Relaxed structures: P-6m2 WC(10-10) on P42/mnm FeF2(001)

5 cells of WC(10-10) on 2 of FeF2(001), with [2-423] along [110]; the film is strained by +3.1% and +0.5% in the plane and −1.1% along its normal. The learned potential PET-MAD placed the film on the substrate, for up to three pairs of terminations. DFT then relaxed up to 6 Å on each side of the interface, with the rest of the substrate held and the rest of the film rigid, and the same atoms of each slab alone.

The interface (25 C, 56 F, 28 Fe and 25 W atoms), relaxed in r2SCAN+rVV10:
134
Lattice="4.6183 4.6183 0 -4.6183 4.6183 0 0 0 48" pbc="T T F"
F -3.61 3.615 7.185
F 1.008 3.615 7.185
F -1.007 5.621 7.185
F 3.611 5.621 7.185
Fe -2.307 2.31 7.402
Fe -2.307 6.928 7.402
Fe 0 0.001 8.679
Fe 0 4.619 8.679
F 1.37 1.374 8.878
F -1.369 3.243 8.879
F 1.37 5.992 8.878
F -1.369 7.861 8.879
F -0.905 0.908 10.366
Fe -2.31 2.31 10.441
Fe 2.308 2.31 10.441
F -3.709 3.716 10.365
F 0.909 3.716 10.365
F -0.905 5.527 10.366
Fe 0 0 11.963
F 1.391 1.391 11.963
F -1.391 3.227 11.963
F 3.227 3.227 11.963
Fe 0 4.618 11.963
F 1.391 6.01 11.963
F -0.918 0.918 13.629
Fe -2.309 2.309 13.629
Fe 2.309 2.309 13.629
F -3.7 3.7 13.629
F 0.918 3.7 13.629
F -0.918 5.536 13.629
Fe 0 0 15.294
F 1.391 1.391 15.294
F -1.391 3.227 15.294
F 3.227 3.227 15.294
Fe 0 4.618 15.294
F 1.391 6.01 15.294
F -0.918 0.918 16.959
Fe -2.309 2.309 16.959
Fe 2.309 2.309 16.959
F -3.7 3.7 16.959
F 0.918 3.7 16.959
F -0.918 5.536 16.959
Fe 0 0 18.624
F 1.391 1.391 18.624
F -1.391 3.227 18.624
F 3.227 3.227 18.624
Fe 0 4.618 18.624
F 1.391 6.01 18.624
F -0.918 0.918 20.29
Fe -2.309 2.309 20.29
Fe 2.309 2.309 20.29
F -3.7 3.7 20.29
F 0.918 3.7 20.29
F -0.918 5.536 20.29
Fe 0 0 21.955
F 1.391 1.391 21.955
F -1.391 3.227 21.955
F 3.227 3.227 21.955
Fe 0 4.618 21.955
F 1.391 6.01 21.955
F -0.918 0.918 23.62
Fe -2.309 2.309 23.62
Fe 2.309 2.309 23.62
F -3.7 3.7 23.62
F 0.918 3.7 23.62
F -0.918 5.536 23.62
F -1.463 3.303 25.226
F -3.155 5.933 25.226
Fe -4.602 4.602 25.273
Fe -0.016 4.635 25.273
F 1.328 6.067 25.251
F -1.325 7.785 25.251
F -0.879 1.088 26.699
F 0.877 3.531 26.7
Fe -2.376 2.395 26.878
Fe -2.243 6.843 26.879
F -3.671 3.834 26.963
F -0.947 5.406 26.962
F 3.188 3.536 28.056
F 1.432 5.702 28.057
F 1.296 1.524 28.363
F -1.3 3.101 28.361
Fe -0.224 0.323 28.587
Fe 0.22 4.3 28.587
C -0.483 0.895 30.446
C 0.474 3.727 30.447
C -2.314 4.62 30.609
C 1.386 6.483 30.618
C -1.396 7.375 30.618
W 1.393 1.856 31.15
W -1.403 2.766 31.149
W 2.304 4.62 31.188
W -0.479 5.551 31.169
W 0.469 8.307 31.169
C -0.005 2.311 32.823
C -2.769 3.233 32.868
C 3.684 4.16 32.859
C 0.925 5.08 32.859
C -1.859 6.007 32.868
W 1.838 3.231 33.672
W -0.927 4.158 33.67
W -3.701 5.082 33.67
W 2.77 6.009 33.672
W -0.005 6.929 33.683
C -0.466 0.926 35.345
C 0.457 3.697 35.345
C -2.314 4.62 35.345
C 1.381 6.468 35.345
C -1.39 7.391 35.345
W 1.379 1.849 36.171
W -1.392 2.773 36.171
W 2.303 4.62 36.171
W -0.468 5.543 36.171
W 0.456 8.315 36.171
C -0.01 2.312 37.829
C -2.781 3.235 37.829
C 3.685 4.159 37.829
C 0.914 5.083 37.829
C -1.857 6.006 37.829
W 1.841 3.236 38.675
W -0.93 4.159 38.675
W -3.701 5.083 38.675
W 2.764 6.007 38.675
W -0.006 6.93 38.675
C -0.469 0.927 40.377
C 0.454 3.698 40.377
C -2.316 4.621 40.377
C 1.378 6.469 40.377
C -1.393 7.392 40.377
W 1.379 1.849 41.068
W -1.392 2.773 41.068
W 2.303 4.62 41.068
W -0.468 5.543 41.068
W 0.456 8.315 41.068

The strained slab of P-6m2 WC(10-10) alone (25 C and 25 W atoms), relaxed in r2SCAN+rVV10:
50
Lattice="4.6183 4.6183 0 -4.6183 4.6183 0 0 0 24" pbc="T T F"
C -0.47 0.931 6.76
C 0.453 3.702 6.76
C -2.318 4.625 6.76
C 1.377 6.473 6.76
C -1.394 7.396 6.76
W 1.377 1.854 7.332
W -1.394 2.778 7.332
W 2.3 4.625 7.332
W -0.471 5.549 7.332
W 0.453 8.32 7.332
C -0.009 2.316 9.041
C -2.78 3.239 9.041
C 3.686 4.163 9.041
C 0.915 5.087 9.041
C -1.856 6.01 9.041
W 1.838 3.24 9.853
W -0.933 4.163 9.853
W -3.704 5.087 9.853
W 2.762 6.011 9.853
W -0.009 6.934 9.853
C -0.47 0.931 11.523
C 0.453 3.702 11.523
C -2.318 4.625 11.523
C 1.377 6.473 11.523
C -1.394 7.396 11.523
W 1.375 1.854 12.35
W -1.395 2.777 12.35
W 2.299 4.625 12.35
W -0.472 5.548 12.35
W 0.452 8.319 12.35
C -0.014 2.317 14.007
C -2.785 3.24 14.007
C 3.681 4.164 14.007
C 0.91 5.088 14.007
C -1.861 6.011 14.007
W 1.837 3.241 14.853
W -0.934 4.164 14.853
W -3.705 5.088 14.853
W 2.761 6.011 14.853
W -0.01 6.935 14.853
C -0.473 0.932 16.556
C 0.451 3.703 16.556
C -2.32 4.626 16.556
C 1.374 6.473 16.556
C -1.397 7.397 16.556
W 1.375 1.854 17.246
W -1.396 2.777 17.246
W 2.299 4.625 17.246
W -0.472 5.548 17.246
W 0.452 8.319 17.246
